Relaxed structures: Zn0.625Mg0.375Se0.75Te0.25/Zn0.1875Mg0.8125Se on InP(001)

Each layer is strained to the substrate's lattice, and an alloy is one quasirandom cell.

A superlattice of the two layers (Mg27Se43Te5Zn21), relaxed in r2SCAN:
96
Lattice="8.3226 0 0 0 8.3226 0 0 0 35.1712" pbc="T T T"
Zn 0.091 0.006 0.738
Zn 4.063 0.01 0.722
Zn 0.009 4.138 0.842
Zn 4.14 4.142 0.817
Te 6.231 0.02 2.168
Se 6.225 4.105 2.198
Se 2.084 4.158 2.218
Se 2.085 8.319 2.191
Zn 2.089 2.066 3.574
Zn 2.088 6.25 3.58
Zn 6.216 2.125 3.675
Mg 6.215 6.135 3.764
Se 0.03 2.059 4.966
Se 4.111 2.062 5.024
Se 0.109 6.265 5.052
Se 4.029 6.262 5.113
Zn 0.092 0.032 6.376
Zn 4.025 0.032 6.448
Mg 0.042 4.131 6.486
Mg 4.099 4.131 6.574
Se 2.027 0.08 7.936
Te 6.254 8.318 7.868
Se 6.27 4.167 7.96
Se 2.028 4.097 8.067
Mg 1.962 6.266 9.431
Zn 1.996 2.066 9.461
Mg 6.38 2.172 9.538
Mg 6.364 6.149 9.565
Se 0.109 2.098 11.066
Te 4.078 2.097 11.051
Se 0.051 6.217 11.14
Te 4.118 6.212 11.129
Zn 0.1 0.023 12.451
Zn 0.071 4.135 12.536
Zn 4.038 0.021 12.612
Zn 4.122 4.13 12.706
Te 6.276 0.055 13.947
Se 6.301 4.094 13.937
Se 2.03 0.003 14.017
Se 2.04 4.158 14.059
Zn 2.052 2.065 15.413
Zn 2.049 6.26 15.412
Zn 6.278 2.161 15.462
Mg 6.273 6.124 15.491
Se 4.15 2.11 16.769
Se 4.086 6.23 16.821
Se 0.021 2.052 16.855
Se 0.08 6.295 16.908
Zn 0.024 0.029 18.296
Mg 4.155 0.021 18.27
Mg 0.043 4.16 18.332
Mg 4.125 4.156 18.321
Se 2.032 0.022 19.749
Se 6.309 0.009 19.715
Se 2.08 4.158 19.849
Se 6.251 4.167 19.772
Mg 2.056 2.065 21.305
Mg 6.284 2.076 21.257
Mg 2.053 6.274 21.282
Mg 6.284 6.26 21.255
Se 4.182 2.077 22.72
Se 4.176 6.254 22.71
Se 8.319 2.082 22.841
Se 0 6.247 22.835
Zn 0.006 0.002 24.217
Mg 4.172 0.001 24.2
Zn 0.009 4.163 24.221
Mg 4.171 4.167 24.2
Se 2.032 0.001 25.629
Se 6.304 0 25.631
Se 2.028 4.162 25.65
Se 6.31 4.162 25.65
Mg 2.038 2.067 27.147
Mg 6.285 2.066 27.141
Mg 2.038 6.257 27.144
Mg 6.285 6.257 27.139
Se 4.164 2.076 28.587
Se 4.165 6.245 28.583
Se 8.318 2.018 28.704
Se 8.317 6.298 28.699
Mg 4.174 4.162 30.081
Mg 8.304 4.16 30.132
Mg 4.161 8.319 30.093
Zn 8.308 8.315 30.143
Se 2.09 4.165 31.563
Se 6.226 4.161 31.619
Se 2.028 8.311 31.556
Se 6.281 8.316 31.578
Mg 2.062 2.089 33.042
Mg 6.248 2.071 33.104
Mg 2.063 6.225 33.071
Mg 6.247 6.244 33.115
Se 0.025 2.101 34.584
Se 4.124 2.096 34.558
Se 0.015 6.207 34.61
Se 4.134 6.218 34.584
